Relaxed structures from a DFT study of interstitial C at the intrinsic stacking fault on (111) in Au (Fm-3m)

They can include metastable forms, forms that only their symmetry keeps from distorting, and reference structures, such as a clean host or a free molecule. Many lattices were held, and may come from another functional. Learned potentials proposed many of the starting structures, and made any amorphous part.

A periodic cell with the fault and a point defect at one site (132 Au and 1 C atoms), relaxed in r2SCAN:
133
Lattice="8.7537 -5.054 0 0 10.108 0 0 0 26.2549" pbc="T T T"
Au 5.835 -3.369 2.356
Au 1.46 -0.843 2.351
Au 4.377 -0.843 2.357
Au 7.295 -0.842 2.357
Au 0 1.685 2.351
Au 2.919 1.685 2.356
Au 5.836 1.685 2.357
Au 1.459 4.211 2.357
Au 4.377 4.211 2.357
Au 7.294 4.211 2.351
Au 0 6.737 2.356
Au 2.918 6.739 2.357
Au 7.295 -4.212 4.724
Au 2.918 -1.685 4.734
Au 5.834 -1.684 4.735
Au 1.459 0.842 4.724
Au 4.378 0.843 4.735
Au 7.295 0.84 4.735
Au 0 3.369 4.734
Au 2.92 3.37 4.735
Au 5.835 3.369 4.734
Au 1.459 5.894 4.735
Au 4.375 5.897 4.735
Au 0 8.423 4.724
Au 4.377 -2.527 7.117
Au 7.292 -2.529 7.104
Au 0 0 7.1
Au 2.918 0.003 7.104
Au 5.836 0 7.114
Au 1.462 2.525 7.104
Au 4.377 2.527 7.117
Au 7.298 2.525 7.104
Au 0 5.054 7.117
Au 2.918 5.054 7.114
Au 5.836 5.057 7.104
Au 1.456 7.579 7.104
Au 5.819 -3.36 9.495
Au 7.288 -0.854 9.486
Au 1.46 -0.843 9.474
Au 4.371 -0.832 9.486
Au 0 1.685 9.474
Au 2.935 1.694 9.495
Au 5.848 1.684 9.486
Au 1.465 4.2 9.486
Au 4.383 4.222 9.486
Au 7.294 4.211 9.474
Au 0 6.718 9.495
Au 2.905 6.738 9.486
Au 7.207 -4.161 11.836
Au 1.547 0.893 11.836
Au 0 8.321 11.836
Au 2.931 -1.693 11.872
Au 5.819 -1.665 11.896
Au 4.402 0.847 11.896
Au 7.286 0.818 11.896
Au 0 3.384 11.872
Au 2.935 3.388 11.896
Au 5.822 3.361 11.872
Au 1.467 5.871 11.896
Au 4.351 5.901 11.896
C 0 0 13.106
Au 5.823 -3.362 14.34
Au 4.402 -0.848 14.316
Au 7.286 -0.818 14.316
Au 2.931 1.692 14.34
Au 5.819 1.665 14.316
Au 1.467 4.236 14.316
Au 4.351 4.206 14.316
Au 0 6.723 14.34
Au 2.935 6.719 14.316
Au 1.547 -0.894 14.376
Au 0 1.786 14.376
Au 7.207 4.16 14.376
Au 7.294 -4.212 16.738
Au 2.935 -1.695 16.717
Au 5.848 -1.685 16.726
Au 1.46 0.842 16.738
Au 4.371 0.831 16.726
Au 7.288 0.853 16.726
Au 0 3.389 16.717
Au 2.905 3.369 16.726
Au 5.819 3.359 16.717
Au 1.465 5.907 16.726
Au 4.383 5.885 16.726
Au 0 8.422 16.738
Au 4.377 -2.527 19.095
Au 7.298 -2.525 19.108
Au 0 0 19.112
Au 2.918 -0.004 19.108
Au 5.836 0 19.098
Au 1.456 2.529 19.108
Au 4.377 2.527 19.095
Au 7.292 2.528 19.108
Au 0 5.053 19.095
Au 2.918 5.054 19.098
Au 5.836 5.05 19.108
Au 1.462 7.582 19.108
Au 5.835 -3.369 21.478
Au 1.459 -0.843 21.488
Au 4.378 -0.844 21.477
Au 7.295 -0.841 21.477
Au 0 1.684 21.488
Au 2.918 1.685 21.478
Au 5.834 1.684 21.477
Au 1.459 4.213 21.477
Au 4.375 4.21 21.477
Au 7.295 4.211 21.488
Au 0 6.738 21.478
Au 2.92 6.738 21.477
Au 7.294 -4.212 23.861
Au 2.919 -1.686 23.856
Au 5.836 -1.685 23.855
Au 1.46 0.842 23.861
Au 4.377 0.842 23.855
Au 7.295 0.842 23.855
Au 0 3.37 23.856
Au 2.918 3.369 23.855
Au 5.835 3.368 23.856
Au 1.459 5.896 23.855
Au 4.377 5.896 23.855
Au 0 8.422 23.861
Au 4.377 -2.527 26.233
Au 7.294 -2.526 26.233
Au 0 0 26.233
Au 2.92 0 26.233
Au 5.836 0 26.233
Au 1.46 2.528 26.233
Au 4.377 2.527 26.233
Au 7.294 2.525 26.233
Au 0 5.054 26.233
Au 2.918 5.054 26.233
Au 5.834 5.054 26.233
Au 1.46 7.579 26.233

A periodic cell with the fault and a point defect at one site (132 Au and 1 C atoms), relaxed in r2SCAN:
133
Lattice="8.7537 -5.054 0 0 10.108 0 0 0 26.2549" pbc="T T T"
Au 5.835 -3.369 2.361
Au 1.458 -0.841 2.365
Au 4.377 -0.844 2.362
Au 7.297 -0.841 2.362
Au 0 1.683 2.365
Au 2.919 1.685 2.361
Au 5.834 1.686 2.362
Au 1.457 4.213 2.362
Au 4.377 4.21 2.362
Au 7.297 4.213 2.365
Au 0 6.738 2.361
Au 2.92 6.74 2.362
Au 7.295 -4.211 4.74
Au 2.917 -1.684 4.737
Au 5.838 -1.685 4.737
Au 1.46 0.843 4.74
Au 4.376 0.842 4.737
Au 7.295 0.844 4.737
Au 0 3.369 4.737
Au 2.917 3.369 4.737
Au 5.837 3.37 4.737
Au 1.459 5.898 4.737
Au 4.379 5.896 4.737
Au 0 8.423 4.74
Au 4.376 -2.526 7.107
Au 7.295 -2.525 7.116
Au 0 0 7.113
Au 2.92 0 7.116
Au 5.836 0 7.111
Au 1.46 2.529 7.116
Au 4.378 2.528 7.107
Au 7.294 2.526 7.116
Au 0 5.053 7.107
Au 2.918 5.054 7.111
Au 5.835 5.054 7.116
Au 1.461 7.58 7.116
Au 5.834 -3.368 9.482
Au 1.463 -0.844 9.488
Au 4.383 -0.848 9.49
Au 7.298 -0.835 9.49
Au 0 1.689 9.488
Au 2.921 1.686 9.482
Au 5.828 1.683 9.49
Au 1.457 4.219 9.49
Au 4.372 4.206 9.49
Au 7.292 4.21 9.488
Au 0 6.736 9.482
Au 2.926 6.737 9.49
Au 7.295 -4.211 11.855
Au 2.947 -1.701 11.879
Au 5.853 -1.687 11.877
Au 1.459 0.843 11.855
Au 4.366 0.83 11.877
Au 7.289 0.858 11.877
Au 0 3.403 11.879
Au 2.902 3.367 11.877
Au 5.808 3.353 11.879
Au 1.465 5.912 11.877
Au 4.388 5.884 11.877
Au 0 8.423 11.855
Au 1.568 -0.905 14.215
Au 0 1.81 14.215
Au 7.187 4.149 14.215
Au 5.834 -3.368 14.282
Au 4.416 -0.856 14.304
Au 7.288 -0.802 14.304
Au 2.921 1.686 14.282
Au 5.805 1.659 14.304
Au 4.339 4.198 14.304
Au 1.466 4.252 14.304
Au 0 6.736 14.282
Au 2.95 6.713 14.304
C 0 0 15.394
Au 2.933 -1.693 16.721
Au 5.831 -1.676 16.719
Au 4.387 0.843 16.719
Au 7.291 0.834 16.719
Au 0 3.387 16.721
Au 2.924 3.378 16.719
Au 5.822 3.361 16.721
Au 1.464 5.888 16.719
Au 4.367 5.897 16.719
Au 7.241 -4.18 16.758
Au 1.514 0.874 16.758
Au 0 8.36 16.758
Au 4.372 -2.524 19.109
Au 7.288 -2.518 19.118
Au 0 0 19.128
Au 2.929 0.002 19.118
Au 5.836 0 19.113
Au 1.466 2.536 19.118
Au 4.383 2.53 19.109
Au 7.291 2.517 19.118
Au 0 5.048 19.109
Au 2.918 5.054 19.113
Au 5.825 5.056 19.118
Au 1.463 7.571 19.118
Au 5.835 -3.368 21.492
Au 1.462 -0.844 21.49
Au 4.381 -0.844 21.492
Au 7.295 -0.838 21.492
Au 0 1.688 21.49
Au 2.92 1.686 21.492
Au 5.833 1.683 21.492
Au 1.46 4.216 21.492
Au 4.374 4.21 21.492
Au 7.292 4.21 21.49
Au 0 6.737 21.492
Au 2.921 6.737 21.492
Au 7.295 -4.211 23.866
Au 2.918 -1.684 23.865
Au 5.838 -1.684 23.867
Au 1.459 0.843 23.866
Au 4.376 0.841 23.867
Au 7.294 0.844 23.867
Au 0 3.369 23.865
Au 2.916 3.37 23.867
Au 5.837 3.37 23.865
Au 1.46 5.898 23.867
Au 4.378 5.895 23.867
Au 0 8.423 23.866
Au 4.379 -2.528 26.237
Au 7.297 -2.526 26.244
Au 0 0 26.24
Au 2.918 -0.001 26.244
Au 5.836 0 26.243
Au 1.458 2.528 26.244
Au 4.376 2.526 26.237
Au 7.294 2.528 26.244
Au 0 5.056 26.237
Au 2.918 5.054 26.243
Au 5.837 5.053 26.244
Au 1.46 7.582 26.244

A periodic cell with the fault and a point defect at one site (132 Au and 1 C atoms), relaxed in r2SCAN:
133
Lattice="8.7537 -5.054 0 0 10.108 0 0 0 26.2549" pbc="T T T"
Au 1.459 -0.844 2.35
Au 4.378 -0.843 2.351
Au 7.296 -0.841 2.354
Au -0.001 1.685 2.35
Au 2.919 1.685 2.35
Au 5.837 1.683 2.354
Au 1.459 4.213 2.351
Au 4.377 4.213 2.354
Au 7.294 4.211 2.351
Au -0.001 6.738 2.354
Au 2.92 6.738 2.354
Au 5.836 6.737 2.354
Au 7.292 -4.209 4.724
Au 5.83 -1.681 4.726
Au 8.75 -1.683 4.724
Au 1.459 0.842 4.717
Au 4.381 0.845 4.724
Au 7.295 0.842 4.735
Au 2.923 3.371 4.724
Au 5.843 3.373 4.726
Au 1.459 5.889 4.726
Au 4.377 5.896 4.735
Au 0.001 8.419 4.724
Au 2.918 8.419 4.724
Au 4.374 -2.526 7.107
Au 7.287 -2.522 7.095
Au 2.922 -0.002 7.083
Au 5.833 0.002 7.107
Au 1.459 2.531 7.083
Au 4.386 2.532 7.095
Au 7.299 2.528 7.107
Au 0 5.05 7.107
Au 2.919 5.05 7.107
Au 5.839 5.056 7.107
Au 8.751 5.052 7.083
Au 1.459 7.571 7.095
Au 8.743 -3.363 9.442
Au 2.929 1.691 9.442
Au 1.459 9.253 9.442
Au 5.828 -3.359 9.48
Au 4.368 -0.837 9.483
Au 7.282 -0.84 9.48
Au 5.845 1.695 9.48
Au 1.459 4.201 9.483
Au 4.39 4.214 9.48
Au 7.304 4.217 9.483
Au 0.005 6.726 9.48
Au 2.914 6.726 9.48
Au 1.459 0.842 11.741
Au 5.825 -1.678 11.884
Au 8.739 -1.662 11.854
Au 4.405 0.844 11.854
Au 7.295 0.842 11.882
Au 8.742 3.344 11.854
Au 2.934 3.392 11.854
Au 5.848 3.376 11.884
Au 1.459 5.883 11.884
Au 4.377 5.896 11.882
Au 7.268 5.898 11.854
Au 2.93 8.398 11.854
C 1.459 0.842 13.825
Au 5.727 -3.293 14.326
Au 8.503 -3.225 14.308
Au 4.324 -0.812 14.314
Au 7.175 -0.786 14.326
Au 3.169 1.829 14.308
Au 5.946 1.761 14.326
Au 1.459 4.15 14.314
Au 7.349 4.242 14.314
Au 4.498 4.268 14.326
Au 0.012 6.606 14.326
Au 2.907 6.606 14.326
Au 1.459 8.976 14.308
Au 2.925 -1.684 16.739
Au 5.834 -1.684 16.742
Au 4.38 0.836 16.739
Au 0.004 3.375 16.739
Au 2.915 3.375 16.739
Au 5.838 3.37 16.742
Au 8.748 3.37 16.739
Au 1.459 5.894 16.742
Au 7.292 5.89 16.739
Au 1.459 0.842 16.76
Au 7.295 0.842 16.75
Au 4.377 5.896 16.75
Au 4.38 -2.527 19.115
Au 7.299 -2.529 19.111
Au 2.921 -0.002 19.121
Au 5.838 -0.002 19.115
Au 1.459 2.53 19.121
Au 4.374 2.525 19.111
Au 7.292 2.527 19.115
Au 0.002 5.057 19.115
Au 2.917 5.057 19.115
Au 5.835 5.052 19.115
Au 8.752 5.052 19.121
Au 1.459 7.585 19.111
Au 5.839 -3.371 21.486
Au 1.459 -0.841 21.493
Au 4.377 -0.842 21.488
Au 7.298 -0.844 21.486
Au 0.002 1.684 21.493
Au 2.917 1.684 21.493
Au 5.833 1.683 21.486
Au 1.459 4.211 21.488
Au 4.375 4.21 21.486
Au 7.296 4.212 21.488
Au 0.001 6.742 21.486
Au 2.918 6.742 21.486
Au 7.294 -4.212 23.863
Au 2.919 -1.686 23.863
Au 5.837 -1.685 23.857
Au 1.459 0.842 23.868
Au 4.379 0.842 23.863
Au 7.295 0.842 23.857
Au 0 3.37 23.863
Au 2.919 3.37 23.863
Au 5.836 3.369 23.857
Au 1.459 5.897 23.857
Au 4.377 5.896 23.857
Au 0 8.422 23.863
Au 4.378 -2.527 26.233
Au 7.293 -2.526 26.236
Au 0 -0.001 26.236
Au 2.919 -0.001 26.236
Au 5.837 0 26.233
Au 1.459 2.528 26.236
Au 4.379 2.528 26.236
Au 7.295 2.527 26.233
Au 0.001 5.054 26.233
Au 2.918 5.054 26.233
Au 5.836 5.054 26.233
Au 1.459 7.579 26.236

A periodic cell with the fault and a point defect at one site (132 Au and 1 C atoms), relaxed in r2SCAN:
133
Lattice="8.7537 -5.054 0 0 10.108 0 0 0 26.2549" pbc="T T T"
Au 4.387 -2.532 0.002
Au 7.296 -2.52 0.005
Au 0.001 0.001 0.015
Au 2.924 -0.003 0.005
Au 1.459 2.534 0.005
Au 4.368 2.522 0.002
Au 7.29 2.525 0.005
Au 0.001 5.066 0.002
Au 5.831 5.051 0.005
Au 1.465 7.579 0.005
Au 5.839 -3.37 2.377
Au 1.463 -0.843 2.377
Au 4.379 -0.842 2.373
Au 7.295 -0.84 2.373
Au 0.001 1.689 2.377
Au 2.916 1.684 2.377
Au 5.835 1.685 2.373
Au 1.46 4.214 2.373
Au 4.376 4.212 2.373
Au 7.293 4.211 2.377
Au 0.001 6.742 2.377
Au 2.92 6.739 2.373
Au 7.297 -4.212 4.746
Au 2.922 -1.686 4.746
Au 5.837 -1.684 4.746
Au 1.458 0.842 4.746
Au 4.377 0.843 4.746
Au 7.296 0.844 4.746
Au 0.001 3.374 4.746
Au 2.918 3.37 4.746
Au 5.834 3.368 4.746
Au 1.46 5.898 4.746
Au 4.378 5.897 4.746
Au 0.001 8.426 4.746
Au 4.379 -2.527 7.12
Au 7.296 -2.527 7.116
Au 0.001 0.001 7.12
Au 2.917 0 7.116
Au 5.837 0.001 7.117
Au 1.459 2.527 7.116
Au 4.376 2.527 7.12
Au 7.296 2.529 7.116
Au 0.001 5.057 7.12
Au 2.919 5.055 7.117
Au 5.838 5.054 7.116
Au 1.459 7.583 7.116
Au 5.843 -3.372 9.491
Au 1.458 -0.841 9.494
Au 4.375 -0.842 9.484
Au 7.297 -0.843 9.484
Au 0.001 1.684 9.494
Au 2.912 1.682 9.491
Au 5.837 1.688 9.484
Au 1.458 4.211 9.484
Au 4.38 4.212 9.484
Au 7.297 4.213 9.494
Au 0.001 6.747 9.491
Au 2.918 6.742 9.484
Au 7.295 -4.21 11.885
Au 2.925 -1.688 11.87
Au 5.836 -1.679 11.861
Au 1.461 0.844 11.885
Au 4.382 0.841 11.861
Au 7.292 0.84 11.861
Au 0.001 3.378 11.87
Au 2.919 3.375 11.861
Au 5.83 3.366 11.87
Au 1.464 5.894 11.861
Au 4.373 5.895 11.861
Au 0.001 8.423 11.885
Au 5.774 -3.332 14.241
Au 2.981 1.722 14.241
Au 0.001 6.667 14.241
Au 7.282 -0.871 14.273
Au 1.461 -0.843 14.258
Au 4.359 -0.815 14.273
Au 0.001 1.688 14.258
Au 5.869 1.688 14.273
Au 1.473 4.183 14.273
Au 4.396 4.239 14.273
Au 7.294 4.211 14.258
Au 2.886 6.742 14.273
Au 7.105 -4.101 16.616
Au 1.651 0.953 16.616
Au 0.001 8.204 16.616
Au 2.888 -1.666 16.687
Au 5.76 -1.642 16.689
Au 7.297 0.756 16.689
Au 4.452 0.888 16.689
Au 0.001 3.334 16.687
Au 2.995 3.412 16.689
Au 5.868 3.388 16.687
Au 1.458 5.81 16.689
Au 4.303 5.942 16.689
C 0.001 0.001 17.324
Au 4.353 -2.512 19.1
Au 7.274 -2.517 19.119
Au 2.937 0.015 19.119
Au 5.837 0.001 19.104
Au 1.482 2.537 19.119
Au 4.403 2.542 19.1
Au 7.299 2.505 19.119
Au 0.001 5.026 19.1
Au 2.919 5.055 19.104
Au 5.818 5.069 19.119
Au 1.456 7.559 19.119
Au 0.001 0.001 19.355
Au 5.84 -3.371 21.497
Au 4.385 -0.847 21.493
Au 7.297 -0.832 21.493
Au 2.915 1.683 21.497
Au 5.828 1.682 21.493
Au 1.458 4.222 21.493
Au 4.37 4.207 21.493
Au 0.001 6.744 21.497
Au 2.927 6.736 21.493
Au 1.486 -0.857 21.577
Au 0.001 1.716 21.577
Au 7.269 4.197 21.577
Au 7.288 -4.207 23.911
Au 2.939 -1.695 23.896
Au 5.843 -1.683 23.871
Au 1.467 0.847 23.911
Au 4.375 0.837 23.871
Au 7.291 0.848 23.871
Au 0.001 3.393 23.896
Au 2.912 3.371 23.871
Au 5.817 3.359 23.896
Au 1.464 5.902 23.871
Au 4.38 5.891 23.871
Au 0.001 8.416 23.911
Au 5.837 0.001 26.249
Au 2.919 5.055 26.249

A periodic cell with the fault and a point defect at one site (132 Au and 1 C atoms), relaxed in r2SCAN:
133
Lattice="8.7537 -5.054 0 0 10.108 0 0 0 26.2549" pbc="T T T"
C 2.917 1.683 0.606
Au 8.735 -3.357 2.394
Au 4.373 -0.866 2.394
Au 7.271 -0.83 2.375
Au 5.853 1.697 2.394
Au 1.437 4.219 2.394
Au 4.397 4.219 2.394
Au 7.318 4.224 2.375
Au -0.001 6.737 2.379
Au 2.917 6.71 2.375
Au 5.835 6.737 2.379
Au 1.461 9.242 2.394
Au 2.917 1.683 2.636
Au 2.917 -1.683 4.772
Au 5.844 -1.69 4.768
Au 7.302 0.836 4.768
Au 0.002 3.366 4.772
Au 5.832 3.366 4.772
Au 8.745 3.364 4.768
Au 1.459 5.904 4.768
Au 4.375 5.904 4.768
Au 7.287 5.89 4.768
Au 1.43 0.825 4.853
Au 4.404 0.825 4.853
Au 2.917 3.4 4.853
Au 4.38 -2.524 7.147
Au 7.296 -2.534 7.147
Au 7.292 2.52 7.147
Au 0.005 5.054 7.147
Au 5.829 5.054 7.147
Au 1.454 7.584 7.147
Au 2.917 -0.011 7.185
Au 5.854 -0.012 7.171
Au 1.45 2.53 7.185
Au 4.384 2.53 7.185
Au 8.734 5.042 7.171
Au 2.917 5.075 7.171
Au 8.748 -3.374 9.533
Au 4.381 -0.846 9.533
Au 7.303 -0.849 9.53
Au 2.917 1.683 9.541
Au 5.84 1.68 9.533
Au 1.459 4.216 9.533
Au 4.376 4.216 9.533
Au 7.286 4.205 9.53
Au -0.001 6.737 9.525
Au 2.917 6.747 9.53
Au 5.835 6.737 9.525
Au 1.453 9.262 9.533
Au 5.836 -1.686 11.912
Au 1.457 0.84 11.914
Au 4.378 0.84 11.914
Au 7.294 0.841 11.912
Au 0 3.368 11.914
Au 2.917 3.37 11.914
Au 5.835 3.368 11.914
Au 8.753 3.368 11.912
Au 1.459 5.896 11.912
Au 4.376 5.896 11.912
Au 7.294 5.895 11.912
Au 2.917 8.422 11.914
Au 8.752 -3.372 14.307
Au 4.378 -0.844 14.307
Au 7.296 -0.844 14.305
Au 2.917 1.683 14.301
Au 5.837 1.682 14.307
Au 1.459 4.212 14.307
Au 4.376 4.212 14.307
Au 7.293 4.21 14.305
Au -0.001 6.737 14.31
Au 2.917 6.739 14.305
Au 5.835 6.737 14.31
Au 1.456 9.264 14.307
Au 5.836 -1.684 16.69
Au 8.753 -1.686 16.689
Au 1.461 0.842 16.685
Au 4.374 0.842 16.685
Au 7.293 0.84 16.69
Au 2.917 3.366 16.685
Au 5.836 3.368 16.689
Au 8.753 3.37 16.69
Au 1.46 5.894 16.69
Au 4.375 5.894 16.69
Au 7.296 5.894 16.69
Au 2.917 8.422 16.689
Au 4.377 -2.528 19.059
Au 7.294 -2.529 19.059
Au 0.003 0.001 19.056
Au 2.917 0.001 19.058
Au 5.832 0.001 19.056
Au 1.46 2.525 19.058
Au 4.374 2.525 19.058
Au 7.294 2.525 19.059
Au 2.917 5.049 19.056
Au 0 5.053 19.059
Au 5.834 5.053 19.059
Au 1.457 7.58 19.059
Au 8.752 -3.365 21.428
Au 4.372 -0.848 21.428
Au 7.276 -0.833 21.421
Au 2.917 1.683 21.441
Au 5.837 1.689 21.428
Au 1.452 4.209 21.428
Au 4.382 4.209 21.428
Au 7.312 4.221 21.421
Au -0.001 6.737 21.436
Au 2.917 6.716 21.421
Au 5.835 6.737 21.436
Au 1.463 9.26 21.428
Au 7.311 -4.188 23.814
Au 5.805 -1.684 23.814
Au 8.694 -1.652 23.774
Au 1.454 0.839 23.798
Au 4.381 0.839 23.798
Au 7.277 0.866 23.814
Au 2.917 3.373 23.798
Au 5.894 3.402 23.774
Au 1.445 5.868 23.814
Au 4.39 5.868 23.814
Au 0.03 8.424 23.814
Au 2.917 8.354 23.774
Au 2.917 -0.219 26.143
Au 1.27 2.635 26.143
Au 4.565 2.635 26.143
Au 7.223 -2.487 26.219
Au 0.026 0.014 26.217
Au 5.809 0.014 26.217
Au 8.682 0.04 26.219
Au 7.365 2.567 26.219
Au 2.917 5.022 26.217
Au 5.907 5.094 26.219
Au 1.459 7.497 26.219
Au 4.376 7.497 26.219

A periodic cell with the fault and a point defect at one site (132 Au and 1 C atoms), relaxed in r2SCAN:
133
Lattice="8.7537 -5.054 0 0 10.108 0 0 0 26.2549" pbc="T T T"
Au 5.852 -0.009 -0.001
Au 8.738 5.045 -0.001
Au 2.918 5.073 -0.001
Au 2.918 -0.085 0.061
Au 1.385 2.57 0.061
Au 4.451 2.57 0.061
Au 5.836 -3.369 2.394
Au 8.739 -3.37 2.405
Au 4.385 -0.855 2.405
Au 7.291 -0.84 2.392
Au 2.918 1.685 2.423
Au 5.851 1.684 2.405
Au 1.452 4.225 2.405
Au 4.384 4.225 2.405
Au 7.298 4.214 2.392
Au 0 6.739 2.394
Au 2.918 6.735 2.392
Au 1.451 9.253 2.405
Au 5.84 -1.687 4.774
Au 8.753 -1.684 4.775
Au 1.455 0.84 4.777
Au 4.381 0.84 4.777
Au 7.299 0.841 4.774
Au 2.918 3.375 4.777
Au 5.837 3.37 4.775
Au 8.75 3.367 4.774
Au 1.458 5.901 4.774
Au 4.377 5.901 4.774
Au 7.291 5.895 4.774
Au 2.918 8.422 4.775
Au 4.378 -2.525 7.148
Au 7.296 -2.528 7.148
Au 0 0 7.147
Au 2.918 0 7.149
Au 5.836 0 7.147
Au 1.459 2.527 7.149
Au 4.377 2.527 7.149
Au 7.294 2.526 7.148
Au 0.002 5.054 7.148
Au 2.918 5.054 7.147
Au 5.834 5.054 7.148
Au 1.458 7.583 7.148
Au 5.836 -3.369 9.522
Au 1.458 -0.842 9.523
Au 4.378 -0.842 9.523
Au 7.296 -0.843 9.518
Au 0 1.684 9.523
Au 2.918 1.685 9.521
Au 5.836 1.684 9.523
Au 1.46 4.212 9.523
Au 4.376 4.212 9.523
Au 7.294 4.211 9.518
Au 0 6.739 9.522
Au 2.918 6.74 9.518
Au 7.296 -4.213 11.905
Au 5.836 -1.683 11.905
Au 8.752 -1.684 11.905
Au 1.46 0.843 11.906
Au 4.376 0.843 11.906
Au 7.294 0.841 11.905
Au 2.918 3.368 11.906
Au 5.837 3.37 11.905
Au 1.46 5.896 11.905
Au 4.376 5.896 11.905
Au -0.001 8.425 11.905
Au 2.918 8.422 11.905
Au 5.836 -3.369 14.301
Au 1.459 -0.843 14.301
Au 4.377 -0.843 14.301
Au 7.294 -0.842 14.304
Au 0 1.685 14.301
Au 2.918 1.685 14.302
Au 5.836 1.685 14.301
Au 1.458 4.212 14.301
Au 4.378 4.212 14.301
Au 7.295 4.212 14.304
Au 0 6.739 14.301
Au 2.918 6.738 14.304
Au 7.296 -4.21 16.685
Au 2.918 -1.684 16.687
Au 5.835 -1.684 16.685
Au 1.459 0.843 16.685
Au 4.377 0.843 16.685
Au 7.294 0.844 16.685
Au 0 3.369 16.687
Au 2.918 3.369 16.685
Au 5.836 3.369 16.687
Au 1.458 5.895 16.685
Au 4.377 5.895 16.685
Au 0.001 8.424 16.685
Au 7.291 -2.525 19.059
Au 2.918 -0.005 19.057
Au 5.837 0 19.058
Au 8.75 0.003 19.059
Au 1.455 2.53 19.057
Au 4.381 2.53 19.057
Au 7.299 2.529 19.059
Au 2.918 5.055 19.058
Au 5.84 5.057 19.059
Au 8.753 5.054 19.058
Au 1.459 7.577 19.059
Au 4.377 7.577 19.059
Au 5.836 -3.369 21.439
Au 8.739 -3.369 21.428
Au 4.384 -0.855 21.428
Au 7.299 -0.844 21.441
Au 2.918 1.685 21.413
Au 5.851 1.685 21.428
Au 1.451 4.224 21.428
Au 4.385 4.224 21.428
Au 7.291 4.21 21.441
Au 0 6.739 21.439
Au 2.918 6.743 21.441
Au 1.452 9.253 21.428
Au 5.849 -1.699 23.837
Au 8.739 -1.676 23.833
Au 1.383 0.799 23.774
Au 4.453 0.799 23.774
Au 7.314 0.839 23.837
Au 5.851 3.378 23.833
Au 8.741 3.355 23.837
Au 2.918 3.457 23.774
Au 1.453 5.915 23.837
Au 4.383 5.915 23.837
Au 7.275 5.893 23.837
Au 2.918 8.406 23.833
C 2.918 1.685 25.042
Au 7.277 -2.524 26.251
Au 8.742 0.014 26.251
Au 7.313 2.53 26.251
Au 5.847 5.068 26.251
Au 1.452 7.564 26.251
Au 4.384 7.564 26.251
